Relaxed structures from a DFT study of gaseous SbHBr2; name: dibromohydridoantimony

They can include metastable forms and fragments. An ion may have rearranged or come apart. Learned potentials proposed many of the starting structures.

The neutral form of SbHBr2 (2 Br, 1 H and 1 Sb atoms, singlet), relaxed in ωB97X-D3(BJ):
4
pbc="F F F"
Sb -0.624 -0.149 -0.602
H 0.864 -0.909 -0.935
Br 0.44 2.051 -0.191
Br -0.679 -0.994 1.728

The cation of SbHBr2 (2 Br, 1 H and 1 Sb atoms, charge +1, doublet), relaxed in ωB97X-D3(BJ):
4
pbc="F F F"
Sb -0.936 -1.155 -0.565
H 1.569 0.885 -0.323
Br 0.333 1.251 -0.941
Br -0.966 -0.981 1.829

The anion of SbHBr2 (2 Br, 1 H and 1 Sb atoms, charge -1, doublet), relaxed in ωB97X-D3(BJ):
4
pbc="F F F"
Sb -0.346 0.344 0.254
H 0.742 -0.706 -0.52
Br -0.006 1.923 -1.975
Br -0.39 -1.56 2.241
